Relaxed structures from a DFT study of Hf on Mo's site at the coherent twin boundary on (112) in Mo (Im-3m)

They can include metastable forms and reference structures, such as a clean host or a free molecule. Learned potentials proposed many of the starting structures, and made any amorphous part.

A guest at one site (HfMo167), relaxed in r2SCAN with the slip held:
168
Lattice="0 -8.9119 0 8.1861 4.4559 0 0 0 36.1514" pbc="T T T"
Mo 0.907 -6.684 1.222
Mo 3.639 -6.684 1.22
Mo 0.909 -2.228 1.221
Mo 3.637 -2.228 1.221
Mo 6.363 -2.228 1.219
Mo 6.365 2.228 1.221
Mo 2.726 -4.457 2.505
Mo 5.46 -4.454 2.504
Mo 8.184 -4.455 2.506
Mo 2.726 0.001 2.505
Mo 5.46 -0.002 2.504
Mo 8.184 0 2.506
Mo 1.826 -6.684 3.788
Mo 1.822 -2.228 3.797
Mo 4.549 -2.228 3.801
Mo 7.284 -2.228 3.803
Mo 4.549 2.228 3.793
Mo 7.28 2.228 3.793
Mo 3.654 -4.461 5.063
Mo 6.371 -4.462 5.074
Mo 0.92 -4.449 5.071
Mo 0.92 -0.007 5.071
Mo 3.654 0.006 5.063
Mo 6.371 0.006 5.074
Mo 8.167 -2.228 6.327
Mo 2.72 -6.684 6.358
Mo 2.717 -2.228 6.372
Mo 5.438 -2.228 6.361
Mo 5.453 2.228 6.355
Mo 8.168 2.228 6.362
Mo 4.554 -4.461 7.619
Mo 7.272 -4.457 7.62
Mo 1.843 -4.418 7.598
Mo 1.843 -0.038 7.598
Mo 4.554 0.005 7.619
Mo 7.272 0.001 7.62
Hf 0.88 -6.684 8.986
Mo 3.697 -6.684 8.986
Mo 0.895 -2.228 8.986
Mo 3.637 -2.228 8.986
Mo 6.275 -2.228 8.986
Mo 6.367 2.228 8.986
Mo 4.554 -4.461 10.353
Mo 7.272 -4.457 10.352
Mo 1.843 -4.418 10.374
Mo 1.843 -0.038 10.374
Mo 4.554 0.005 10.353
Mo 7.272 0.001 10.352
Mo 2.72 -6.684 11.614
Mo 2.717 -2.228 11.6
Mo 5.438 -2.228 11.611
Mo 8.167 -2.228 11.645
Mo 5.453 2.228 11.617
Mo 8.168 2.228 11.61
Mo 3.654 -4.461 12.909
Mo 6.371 -4.462 12.898
Mo 0.92 -4.449 12.901
Mo 0.92 -0.007 12.901
Mo 3.654 0.006 12.909
Mo 6.371 0.006 12.898
Mo 1.826 -6.684 14.184
Mo 1.822 -2.228 14.175
Mo 4.549 -2.228 14.171
Mo 7.284 -2.228 14.169
Mo 4.549 2.228 14.179
Mo 7.28 2.228 14.179
Mo 2.726 -4.457 15.467
Mo 5.46 -4.454 15.468
Mo 8.184 -4.455 15.466
Mo 2.726 0.001 15.467
Mo 5.46 -0.002 15.468
Mo 8.184 0 15.466
Mo 0.907 -6.684 16.75
Mo 3.639 -6.684 16.752
Mo 0.909 -2.228 16.751
Mo 3.637 -2.228 16.751
Mo 6.363 -2.228 16.753
Mo 6.365 2.228 16.751
Mo 1.819 -4.456 18.035
Mo 4.547 -4.456 18.036
Mo 7.277 -4.456 18.035
Mo 1.819 0 18.035
Mo 4.547 0 18.036
Mo 7.277 0 18.035
Mo 0 -6.684 19.318
Mo 2.729 -6.684 19.318
Mo 0 -2.228 19.317
Mo 2.729 -2.228 19.318
Mo 5.458 -2.228 19.317
Mo 5.458 2.228 19.318
Mo 0.911 -4.456 20.603
Mo 3.64 -4.455 20.602
Mo 6.368 -4.456 20.603
Mo 0.911 0 20.603
Mo 3.64 0 20.602
Mo 6.368 0 20.603
Mo 1.815 -6.684 21.892
Mo 1.814 -2.228 21.891
Mo 4.543 -2.228 21.892
Mo 7.273 -2.228 21.891
Mo 4.544 2.228 21.892
Mo 7.273 2.228 21.892
Mo 2.72 -4.456 23.17
Mo 5.449 -4.456 23.169
Mo 8.177 -4.456 23.169
Mo 2.72 0 23.17
Mo 5.449 0 23.169
Mo 8.177 0 23.169
Mo 0.917 -6.684 24.455
Mo 3.645 -6.684 24.455
Mo 0.917 -2.228 24.455
Mo 3.646 -2.228 24.455
Mo 6.374 -2.228 24.455
Mo 6.374 2.228 24.455
Mo 1.817 -4.456 25.707
Mo 4.545 -4.456 25.708
Mo 7.274 -4.456 25.707
Mo 1.817 0 25.707
Mo 4.545 0 25.708
Mo 7.274 0 25.707
Mo 0.013 -6.684 27.062
Mo 2.742 -6.684 27.062
Mo 0.013 -2.228 27.062
Mo 2.742 -2.228 27.062
Mo 5.471 -2.228 27.062
Mo 5.471 2.228 27.062
Mo 1.817 -4.456 28.416
Mo 4.545 -4.456 28.416
Mo 7.274 -4.456 28.416
Mo 1.817 0 28.416
Mo 4.545 0 28.416
Mo 7.274 0 28.416
Mo 0.917 -6.684 29.668
Mo 3.645 -6.684 29.668
Mo 0.917 -2.228 29.669
Mo 3.646 -2.228 29.669
Mo 6.374 -2.228 29.668
Mo 6.374 2.228 29.669
Mo 2.72 -4.456 30.953
Mo 5.449 -4.456 30.954
Mo 8.177 -4.456 30.954
Mo 2.72 0 30.953
Mo 5.449 0 30.954
Mo 8.177 0 30.954
Mo 1.815 -6.684 32.232
Mo 1.814 -2.228 32.232
Mo 4.543 -2.228 32.231
Mo 7.273 -2.228 32.233
Mo 4.544 2.228 32.231
Mo 7.273 2.228 32.232
Mo 0.911 -4.456 33.52
Mo 3.64 -4.455 33.521
Mo 6.368 -4.456 33.52
Mo 0.911 0 33.52
Mo 3.64 0 33.521
Mo 6.368 0 33.52
Mo 0 -6.684 34.805
Mo 2.729 -6.684 34.806
Mo 0 -2.228 34.807
Mo 2.729 -2.228 34.806
Mo 5.458 -2.228 34.806
Mo 5.458 2.228 34.805
Mo 1.819 -4.456 36.088
Mo 4.547 -4.456 36.087
Mo 7.277 -4.456 36.088
Mo 1.819 0 36.088
Mo 4.547 0 36.087
Mo 7.277 0 36.088

A guest at one site (HfMo167), relaxed in r2SCAN with the slip held:
168
Lattice="0 -8.9119 0 8.1861 4.4559 0 0 0 36.1514" pbc="T T T"
Mo 0.905 -6.685 1.222
Mo 3.634 -6.685 1.219
Mo 0.905 -2.227 1.222
Mo 3.634 -2.227 1.219
Mo 6.369 -2.23 1.219
Mo 6.369 2.23 1.219
Mo 2.726 -4.456 2.506
Mo 5.453 -4.456 2.511
Mo 0.004 0 2.515
Mo 2.731 0 2.496
Mo 5.453 0 2.505
Mo 8.185 0 2.502
Mo 1.825 -6.678 3.792
Mo 1.825 -2.234 3.792
Mo 4.56 -2.224 3.786
Mo 7.276 -2.224 3.793
Mo 4.56 2.224 3.786
Mo 7.276 2.224 3.793
Mo 0.906 0 5.043
Mo 0.911 -4.456 5.071
Mo 3.646 -4.456 5.083
Mo 6.374 -4.456 5.076
Mo 3.648 0 5.081
Mo 6.391 0 5.063
Mo 2.748 -6.647 6.343
Mo 2.748 -2.265 6.343
Mo 0.002 -6.69 6.373
Mo 0.002 -2.222 6.373
Mo 5.457 -2.23 6.36
Mo 5.457 2.23 6.36
Mo 1.844 -4.456 7.629
Mo 4.582 -4.456 7.624
Mo 7.243 -4.456 7.628
Mo 4.659 0 7.611
Mo 7.29 0 7.603
Hf 1.884 0 7.684
Mo 3.628 -6.668 9.007
Mo 0.886 -6.612 9.019
Mo 0.886 -2.3 9.019
Mo 3.628 -2.243 9.007
Mo 6.358 -2.226 9
Mo 6.358 2.226 9
Mo 4.542 -4.456 10.34
Mo 7.286 -4.456 10.345
Mo 4.514 0 10.334
Mo 1.81 -4.456 10.365
Mo 1.794 0 10.439
Mo 7.253 0 10.35
Mo 2.718 -6.674 11.617
Mo 2.718 -2.238 11.617
Mo 5.443 -2.229 11.607
Mo 8.158 -2.218 11.62
Mo 5.443 2.229 11.607
Mo 8.158 2.218 11.62
Mo 0.905 -4.456 12.9
Mo 3.641 -4.456 12.892
Mo 6.368 -4.456 12.894
Mo 0.915 0 12.893
Mo 3.651 0 12.902
Mo 6.359 0 12.896
Mo 1.821 -6.683 14.178
Mo 1.821 -2.228 14.178
Mo 4.549 -2.229 14.176
Mo 7.278 -2.231 14.174
Mo 4.549 2.229 14.176
Mo 7.278 2.231 14.174
Mo 2.726 -4.456 15.465
Mo 5.454 -4.456 15.464
Mo 8.182 -4.456 15.471
Mo 2.725 0 15.463
Mo 5.457 0 15.465
Mo 8.181 0 15.464
Mo 3.639 -6.684 16.749
Mo 3.639 -2.228 16.749
Mo 0.909 -6.683 16.751
Mo 0.909 -2.229 16.751
Mo 6.366 -2.227 16.752
Mo 6.366 2.227 16.752
Mo 1.822 -4.456 18.032
Mo 4.551 -4.456 18.033
Mo 7.28 -4.456 18.031
Mo 1.823 0 18.035
Mo 4.549 0 18.033
Mo 7.279 0 18.033
Mo 0.005 -6.684 19.316
Mo 2.734 -6.684 19.316
Mo 0.005 -2.228 19.316
Mo 2.734 -2.228 19.316
Mo 5.463 -2.229 19.314
Mo 5.463 2.229 19.314
Mo 0.917 -4.456 20.601
Mo 3.645 -4.456 20.6
Mo 6.374 -4.456 20.602
Mo 0.916 0 20.6
Mo 3.646 0 20.601
Mo 6.374 0 20.601
Mo 1.821 -6.684 21.889
Mo 1.821 -2.228 21.889
Mo 4.549 -2.228 21.89
Mo 7.278 -2.228 21.89
Mo 4.549 2.228 21.89
Mo 7.278 2.228 21.89
Mo 2.726 -4.456 23.167
Mo 5.456 -4.456 23.167
Mo 8.184 -4.456 23.168
Mo 2.726 0 23.168
Mo 5.456 0 23.168
Mo 8.184 0 23.168
Mo 0.923 -6.684 24.453
Mo 3.652 -6.684 24.452
Mo 0.923 -2.228 24.453
Mo 3.652 -2.228 24.452
Mo 6.381 -2.228 24.453
Mo 6.381 2.228 24.453
Mo 1.825 -4.456 25.705
Mo 4.552 -4.456 25.705
Mo 7.28 -4.456 25.705
Mo 1.825 0 25.706
Mo 4.552 0 25.705
Mo 7.281 0 25.706
Mo 0.014 -6.684 27.059
Mo 2.743 -6.684 27.059
Mo 0.014 -2.228 27.059
Mo 2.743 -2.228 27.059
Mo 5.472 -2.228 27.059
Mo 5.472 2.228 27.059
Mo 1.807 -4.456 28.413
Mo 4.538 -4.456 28.414
Mo 7.267 -4.456 28.414
Mo 1.808 0 28.416
Mo 4.539 0 28.414
Mo 7.266 0 28.415
Mo 0.91 -6.684 29.667
Mo 3.638 -6.684 29.665
Mo 0.91 -2.228 29.667
Mo 3.638 -2.228 29.665
Mo 6.367 -2.228 29.667
Mo 6.367 2.228 29.667
Mo 2.713 -4.456 30.952
Mo 5.441 -4.456 30.951
Mo 8.17 -4.456 30.954
Mo 2.713 0 30.952
Mo 5.44 0 30.952
Mo 8.17 0 30.952
Mo 1.808 -6.684 32.229
Mo 1.808 -2.228 32.229
Mo 4.537 -2.229 32.231
Mo 7.265 -2.228 32.23
Mo 4.537 2.229 32.231
Mo 7.265 2.228 32.23
Mo 0.904 -4.456 33.519
Mo 3.633 -4.456 33.518
Mo 6.363 -4.456 33.519
Mo 0.904 0 33.517
Mo 3.631 0 33.519
Mo 6.362 0 33.518
Mo 2.723 -6.684 34.804
Mo 2.723 -2.228 34.804
Mo 5.45 -2.227 34.802
Mo 8.182 -2.228 34.803
Mo 5.45 2.227 34.802
Mo 8.182 2.228 34.803
Mo 1.816 -4.456 36.086
Mo 4.544 -4.456 36.088
Mo 7.27 -4.456 36.085
Mo 1.815 0 36.091
Mo 4.546 0 36.086
Mo 7.27 0 36.087

A guest at one site (HfMo167), relaxed in r2SCAN with the slip held:
168
Lattice="0 -8.9119 0 8.1861 4.4559 0 0 0 36.1514" pbc="T T T"
Mo 0.915 -6.684 1.212
Mo 3.639 -6.684 1.219
Mo 0.91 -2.228 1.224
Mo 3.637 -2.228 1.227
Mo 6.372 -2.228 1.228
Mo 6.368 2.228 1.22
Mo 2.733 -4.46 2.499
Mo 5.451 -4.461 2.505
Mo 0 -4.448 2.504
Mo 0 -0.008 2.504
Mo 2.733 0.004 2.499
Mo 5.451 0.005 2.505
Mo 1.821 -6.684 3.796
Mo 1.819 -2.228 3.807
Mo 4.541 -2.228 3.798
Mo 7.264 -2.228 3.753
Mo 4.551 2.228 3.79
Mo 7.263 2.228 3.795
Mo 3.642 -4.455 5.076
Mo 6.364 -4.461 5.081
Mo 0.927 -4.414 5.058
Mo 0.927 -0.042 5.058
Mo 3.642 -0.001 5.076
Mo 6.364 0.005 5.081
Mo 2.755 -6.684 6.366
Mo 2.727 -2.228 6.381
Mo 5.393 -2.228 6.372
Hf 8.165 -2.228 6.385
Mo 5.424 2.228 6.362
Mo 8.173 2.228 6.374
Mo 1.824 -4.45 7.635
Mo 4.541 -4.457 7.635
Mo 1.824 -0.006 7.635
Mo 4.541 0.001 7.635
Mo 7.249 -4.505 7.661
Mo 7.249 0.049 7.661
Mo 0.917 -6.684 9.042
Mo 3.626 -6.684 8.995
Mo 0.911 -2.228 9.005
Mo 3.627 -2.228 9.004
Mo 6.356 -2.228 9.003
Mo 6.356 2.228 8.978
Mo 4.559 -4.457 10.35
Mo 7.293 -4.453 10.369
Mo 1.834 -4.45 10.361
Mo 1.834 -0.006 10.361
Mo 4.559 0.001 10.35
Mo 7.293 -0.003 10.369
Mo 0 -6.684 11.623
Mo 2.73 -6.684 11.61
Mo 2.727 -2.228 11.608
Mo 5.458 -2.228 11.603
Mo 5.457 2.228 11.604
Mo 8.18 2.228 11.605
Mo 0.927 -4.456 12.898
Mo 3.655 -4.455 12.895
Mo 6.381 -4.456 12.894
Mo 0.927 0 12.898
Mo 3.655 -0.001 12.895
Mo 6.381 0 12.894
Mo 1.828 -6.684 14.176
Mo 1.826 -2.228 14.173
Mo 4.556 -2.228 14.173
Mo 7.284 -2.228 14.172
Mo 4.555 2.228 14.173
Mo 7.283 2.228 14.172
Mo 0 -4.456 15.464
Mo 2.73 -4.456 15.463
Mo 5.458 -4.456 15.464
Mo 0 0 15.464
Mo 2.73 0 15.463
Mo 5.458 0 15.464
Mo 0.909 -6.684 16.748
Mo 3.638 -6.684 16.748
Mo 0.909 -2.228 16.748
Mo 3.638 -2.228 16.748
Mo 6.366 -2.228 16.748
Mo 6.366 2.228 16.748
Mo 1.818 -4.456 18.032
Mo 4.547 -4.456 18.031
Mo 7.276 -4.456 18.031
Mo 1.818 0 18.032
Mo 4.547 0 18.031
Mo 7.276 0 18.031
Mo 2.727 -6.684 19.314
Mo 2.727 -2.228 19.314
Mo 5.456 -2.228 19.314
Mo 8.184 -2.228 19.314
Mo 5.456 2.228 19.314
Mo 8.185 2.228 19.314
Mo 0.908 -4.456 20.599
Mo 3.636 -4.456 20.6
Mo 6.365 -4.456 20.599
Mo 0.908 0 20.599
Mo 3.636 0 20.6
Mo 6.365 0 20.599
Mo 1.81 -6.684 21.888
Mo 1.81 -2.228 21.888
Mo 4.539 -2.228 21.889
Mo 7.267 -2.228 21.888
Mo 4.539 2.228 21.889
Mo 7.268 2.228 21.888
Mo 2.714 -4.456 23.166
Mo 5.443 -4.456 23.167
Mo 8.172 -4.456 23.166
Mo 2.714 0 23.166
Mo 5.443 0 23.167
Mo 8.172 0 23.166
Mo 0.91 -6.684 24.452
Mo 3.639 -6.684 24.451
Mo 0.91 -2.228 24.452
Mo 3.639 -2.228 24.451
Mo 6.368 -2.228 24.452
Mo 6.368 2.228 24.452
Mo 1.809 -4.456 25.704
Mo 4.537 -4.456 25.704
Mo 7.266 -4.456 25.704
Mo 1.809 0 25.704
Mo 4.537 0 25.704
Mo 7.266 0 25.704
Mo 0.006 -6.684 27.059
Mo 2.735 -6.684 27.059
Mo 0.006 -2.228 27.059
Mo 2.735 -2.228 27.059
Mo 5.463 -2.228 27.058
Mo 5.464 2.228 27.059
Mo 1.818 -4.456 28.412
Mo 4.548 -4.456 28.414
Mo 7.276 -4.455 28.414
Mo 1.818 0 28.412
Mo 4.548 0 28.414
Mo 7.276 0 28.414
Mo 0.921 -6.684 29.667
Mo 3.649 -6.684 29.667
Mo 0.92 -2.228 29.667
Mo 3.648 -2.228 29.667
Mo 6.378 -2.228 29.668
Mo 6.377 2.228 29.666
Mo 2.726 -4.455 30.953
Mo 5.453 -4.456 30.952
Mo 8.183 -4.457 30.952
Mo 2.726 -0.001 30.953
Mo 5.453 0 30.952
Mo 8.183 0.001 30.952
Mo 1.82 -6.684 32.23
Mo 1.82 -2.228 32.23
Mo 4.55 -2.228 32.231
Mo 7.277 -2.228 32.229
Mo 4.549 2.228 32.23
Mo 7.278 2.228 32.231
Mo 0.916 -4.456 33.519
Mo 3.644 -4.456 33.518
Mo 6.375 -4.456 33.518
Mo 0.916 0 33.519
Mo 3.644 0 33.518
Mo 6.375 0 33.518
Mo 0.005 -6.684 34.807
Mo 2.736 -6.684 34.804
Mo 0.006 -2.228 34.805
Mo 2.734 -2.228 34.804
Mo 5.46 -2.228 34.802
Mo 5.462 2.228 34.804
Mo 1.823 -4.457 36.087
Mo 4.555 -4.455 36.086
Mo 7.28 -4.455 36.089
Mo 1.823 0.001 36.087
Mo 4.555 -0.001 36.086
Mo 7.28 -0.001 36.089

A guest at one site (HfMo167), relaxed in r2SCAN with the slip held:
168
Lattice="0 -8.9119 0 8.1861 4.4559 0 0 0 36.1514" pbc="T T T"
Hf 0.91 -6.684 1.233
Mo 3.686 -6.684 1.23
Mo 0.91 -2.228 1.233
Mo 3.652 -2.228 1.241
Mo 6.32 -2.228 1.234
Mo 6.352 2.228 1.224
Mo 2.737 -4.452 2.528
Mo 5.457 -4.456 2.53
Mo 2.737 -0.004 2.528
Mo 5.457 0 2.53
Mo 8.169 0.043 2.545
Mo 8.169 4.413 2.545
Mo 1.839 -2.228 3.823
Mo 4.553 -2.228 3.827
Mo 7.282 -2.228 3.824
Mo 4.564 2.228 3.82
Mo 7.284 2.228 3.812
Mo 1.839 -6.684 3.86
Mo 3.655 -4.451 5.103
Mo 6.374 -4.452 5.108
Mo 0.92 -4.449 5.104
Mo 0.92 -0.007 5.104
Mo 3.655 -0.005 5.103
Mo 6.374 -0.004 5.108
Mo 2.723 -6.684 6.38
Mo 2.725 -2.228 6.39
Mo 5.454 -2.228 6.391
Mo 8.177 -2.228 6.395
Mo 5.456 2.228 6.382
Mo 8.183 2.228 6.385
Mo 1.825 -4.457 7.639
Mo 4.551 -4.457 7.643
Mo 7.281 -4.456 7.642
Mo 1.825 0.001 7.639
Mo 4.551 0.001 7.643
Mo 7.281 0 7.642
Mo 0.903 -6.684 8.995
Mo 3.631 -6.684 9
Mo 0.899 -2.228 8.997
Mo 3.628 -2.228 8.996
Mo 6.357 -2.228 8.998
Mo 6.358 2.228 8.999
Mo 1.824 -4.455 10.352
Mo 4.554 -4.456 10.354
Mo 7.282 -4.456 10.353
Mo 1.824 -0.001 10.352
Mo 4.554 0 10.354
Mo 7.282 0 10.353
Mo 2.724 -6.684 11.604
Mo 2.724 -2.228 11.604
Mo 5.452 -2.228 11.605
Mo 8.181 -2.228 11.604
Mo 5.453 2.228 11.605
Mo 8.181 2.228 11.605
Mo 0.921 -4.456 12.89
Mo 3.649 -4.456 12.89
Mo 6.378 -4.456 12.891
Mo 0.921 0 12.89
Mo 3.649 0 12.89
Mo 6.378 0 12.891
Mo 1.825 -6.684 14.168
Mo 1.825 -2.228 14.168
Mo 4.553 -2.228 14.168
Mo 7.282 -2.228 14.168
Mo 4.554 2.228 14.168
Mo 7.282 2.228 14.168
Mo 0 -4.456 15.457
Mo 2.728 -4.456 15.457
Mo 5.457 -4.456 15.457
Mo 0 0 15.457
Mo 2.728 0 15.457
Mo 5.457 0 15.457
Mo 0.909 -6.684 16.742
Mo 3.638 -6.684 16.742
Mo 0.91 -2.228 16.743
Mo 3.638 -2.228 16.742
Mo 6.367 -2.228 16.742
Mo 6.367 2.228 16.742
Mo 1.819 -4.456 18.025
Mo 4.548 -4.456 18.025
Mo 7.277 -4.456 18.025
Mo 1.819 0 18.025
Mo 4.548 0 18.025
Mo 7.277 0 18.025
Mo 0 -6.684 19.308
Mo 2.729 -6.684 19.308
Mo 0 -2.228 19.308
Mo 2.729 -2.228 19.308
Mo 5.458 -2.228 19.308
Mo 5.458 2.228 19.308
Mo 0.91 -4.456 20.594
Mo 3.639 -4.456 20.594
Mo 6.368 -4.456 20.594
Mo 0.91 0 20.594
Mo 3.639 0 20.594
Mo 6.368 0 20.594
Mo 1.814 -6.684 21.883
Mo 1.814 -2.228 21.883
Mo 4.542 -2.228 21.883
Mo 7.271 -2.228 21.883
Mo 4.542 2.228 21.883
Mo 7.271 2.228 21.883
Mo 2.718 -4.456 23.161
Mo 5.447 -4.456 23.16
Mo 8.175 -4.456 23.161
Mo 2.718 0 23.161
Mo 5.447 0 23.16
Mo 8.175 0 23.161
Mo 0.914 -6.684 24.446
Mo 3.643 -6.684 24.446
Mo 0.914 -2.228 24.446
Mo 3.643 -2.228 24.446
Mo 6.371 -2.228 24.447
Mo 6.372 2.228 24.446
Mo 1.813 -4.456 25.699
Mo 4.541 -4.456 25.699
Mo 7.27 -4.456 25.698
Mo 1.813 0 25.699
Mo 4.541 0 25.699
Mo 7.27 0 25.698
Mo 0.008 -6.684 27.053
Mo 2.736 -6.684 27.053
Mo 0.009 -2.228 27.054
Mo 2.738 -2.228 27.054
Mo 5.467 -2.228 27.054
Mo 5.467 2.228 27.053
Mo 1.814 -4.457 28.408
Mo 4.543 -4.456 28.406
Mo 7.272 -4.456 28.408
Mo 1.814 0.001 28.408
Mo 4.543 0.001 28.406
Mo 7.272 0 28.408
Mo 0.913 -6.684 29.663
Mo 3.644 -6.684 29.66
Mo 0.915 -2.228 29.661
Mo 3.643 -2.228 29.661
Mo 6.369 -2.228 29.659
Mo 6.372 2.228 29.662
Mo 2.718 -4.456 30.946
Mo 5.45 -4.455 30.946
Mo 8.175 -4.455 30.949
Mo 2.718 0 30.946
Mo 5.45 -0.001 30.946
Mo 8.175 -0.001 30.949
Mo 1.818 -6.684 32.218
Mo 1.811 -2.228 32.229
Mo 4.539 -2.228 32.231
Mo 7.272 -2.228 32.233
Mo 4.541 2.228 32.222
Mo 7.27 2.228 32.225
Mo 3.643 -4.46 33.509
Mo 6.36 -4.462 33.513
Mo 0.909 -4.45 33.513
Mo 0.909 -0.006 33.513
Mo 3.643 0.004 33.509
Mo 6.36 0.006 33.513
Mo 2.729 -6.684 34.8
Mo 2.726 -2.228 34.814
Mo 5.447 -2.228 34.804
Mo 8.17 -2.228 34.76
Mo 5.458 2.228 34.797
Mo 8.171 2.228 34.802
Mo 4.548 -4.456 36.089
Mo 7.268 -4.46 36.092
Mo 1.835 -4.414 36.072
Mo 1.835 -0.042 36.072
Mo 4.548 0 36.089
Mo 7.268 0.004 36.092

A guest at one site (HfMo167), relaxed in r2SCAN with the slip held:
168
Lattice="0 -8.9119 0 8.1861 4.4559 0 0 0 36.1514" pbc="T T T"
Mo 3.646 -6.68 1.241
Mo 3.646 -2.232 1.241
Mo 6.367 -2.228 1.243
Mo 6.367 2.228 1.243
Mo 0.893 -6.641 1.26
Mo 0.893 -2.271 1.26
Mo 0.002 -4.456 2.522
Mo 2.743 -4.456 2.533
Mo 5.456 -4.456 2.538
Mo 0 0 2.534
Mo 5.467 0 2.53
Mo 2.744 0 2.571
Mo 1.825 -6.678 3.825
Mo 1.825 -2.234 3.825
Mo 4.561 -2.234 3.824
Mo 7.278 -2.231 3.829
Mo 4.561 2.234 3.824
Mo 7.278 2.231 3.829
Mo 0.922 -4.456 5.098
Mo 3.649 -4.456 5.102
Mo 6.38 -4.456 5.104
Mo 0.916 0 5.107
Mo 3.648 0 5.093
Mo 6.381 0 5.096
Mo 2.724 -6.684 6.386
Mo 2.724 -2.228 6.386
Mo 5.45 -2.227 6.389
Mo 8.181 -2.228 6.389
Mo 5.45 2.227 6.389
Mo 8.181 2.228 6.389
Mo 1.823 -4.456 7.641
Mo 4.554 -4.456 7.64
Mo 7.28 -4.456 7.642
Mo 1.828 0 7.637
Mo 4.553 0 7.643
Mo 7.28 0 7.641
Mo 0.901 -6.685 8.996
Mo 3.628 -6.684 8.997
Mo 0.901 -2.227 8.996
Mo 3.628 -2.228 8.997
Mo 6.358 -2.228 8.998
Mo 6.358 2.228 8.998
Mo 1.826 -4.456 10.351
Mo 4.553 -4.456 10.35
Mo 7.283 -4.456 10.351
Mo 1.825 0 10.351
Mo 4.555 0 10.351
Mo 7.284 0 10.351
Mo 2.725 -6.685 11.603
Mo 2.725 -2.227 11.603
Mo 5.453 -2.228 11.603
Mo 8.181 -2.228 11.603
Mo 5.453 2.228 11.603
Mo 8.181 2.228 11.603
Mo 0.921 -4.456 12.889
Mo 3.649 -4.456 12.889
Mo 6.378 -4.456 12.889
Mo 0.921 0 12.889
Mo 3.649 0 12.889
Mo 6.378 0 12.889
Mo 1.825 -6.684 14.166
Mo 1.825 -2.228 14.166
Mo 4.554 -2.228 14.167
Mo 7.282 -2.228 14.166
Mo 4.554 2.228 14.167
Mo 7.282 2.228 14.166
Mo -0.001 -4.456 15.456
Mo 2.728 -4.456 15.456
Mo 5.457 -4.456 15.456
Mo -0.001 0 15.456
Mo 2.728 0 15.456
Mo 5.457 0 15.456
Mo 0.909 -6.684 16.741
Mo 3.638 -6.684 16.741
Mo 0.909 -2.228 16.741
Mo 3.638 -2.228 16.741
Mo 6.367 -2.228 16.741
Mo 6.367 2.228 16.741
Mo 1.819 -4.456 18.024
Mo 4.548 -4.456 18.024
Mo 7.276 -4.456 18.024
Mo 1.819 0 18.024
Mo 4.548 0 18.024
Mo 7.277 0 18.024
Mo 0 -6.684 19.307
Mo 2.729 -6.684 19.307
Mo 0 -2.228 19.307
Mo 2.729 -2.228 19.307
Mo 5.458 -2.228 19.307
Mo 5.458 2.228 19.307
Mo 0.91 -4.456 20.592
Mo 3.639 -4.456 20.592
Mo 6.367 -4.456 20.592
Mo 0.91 0 20.592
Mo 3.639 0 20.592
Mo 6.368 0 20.592
Mo 1.813 -6.684 21.881
Mo 1.813 -2.228 21.881
Mo 4.542 -2.228 21.881
Mo 7.271 -2.228 21.881
Mo 4.542 2.228 21.881
Mo 7.271 2.228 21.881
Mo 2.717 -4.456 23.159
Mo 5.446 -4.456 23.159
Mo 8.175 -4.456 23.159
Mo 2.717 0 23.159
Mo 5.447 0 23.159
Mo 8.175 0 23.159
Mo 0.914 -6.685 24.445
Mo 3.643 -6.684 24.444
Mo 0.914 -2.227 24.445
Mo 3.643 -2.228 24.444
Mo 6.371 -2.228 24.444
Mo 6.371 2.228 24.444
Mo 1.812 -4.456 25.696
Mo 4.54 -4.456 25.697
Mo 7.269 -4.456 25.697
Mo 1.813 0 25.697
Mo 4.542 0 25.696
Mo 7.271 0 25.697
Mo 5.466 -2.228 27.05
Mo 5.466 2.228 27.05
Mo 0.01 -6.684 27.051
Mo 2.738 -6.685 27.052
Mo 0.01 -2.228 27.051
Mo 2.738 -2.227 27.052
Mo 1.815 -4.456 28.406
Mo 4.544 -4.456 28.406
Mo 7.271 -4.456 28.405
Mo 1.811 0 28.41
Mo 4.545 0 28.406
Mo 7.27 0 28.408
Mo 0.914 -6.684 29.662
Mo 3.643 -6.684 29.658
Mo 0.914 -2.228 29.662
Mo 3.643 -2.228 29.658
Mo 6.375 -2.229 29.659
Mo 6.375 2.229 29.659
Mo 2.717 -4.456 30.95
Mo 2.722 0 30.94
Mo 5.445 0 30.943
Mo 8.175 0 30.946
Mo 5.444 -4.456 30.952
Mo 8.176 -4.456 30.955
Mo 1.813 -6.678 32.223
Mo 1.813 -2.234 32.223
Mo 4.546 -2.225 32.219
Mo 7.264 -2.222 32.224
Mo 4.546 2.225 32.219
Mo 7.264 2.222 32.224
Mo 0.895 -4.456 33.515
Mo 3.636 -4.456 33.526
Mo 6.357 -4.456 33.518
Mo 0.894 0 33.476
Mo 3.639 0 33.513
Mo 6.368 0 33.51
Mo 2.745 -6.641 34.788
Mo 2.745 -2.271 34.788
Mo 5.458 -2.228 34.804
Mo 8.178 -2.224 34.806
Mo 5.458 2.228 34.804
Mo 8.178 2.224 34.806
Mo 1.819 -4.456 36.1
Mo 4.562 -4.456 36.107
Mo 7.23 -4.456 36.103
Hf 1.819 0 36.1
Mo 4.595 0 36.096
Mo 7.263 0 36.092
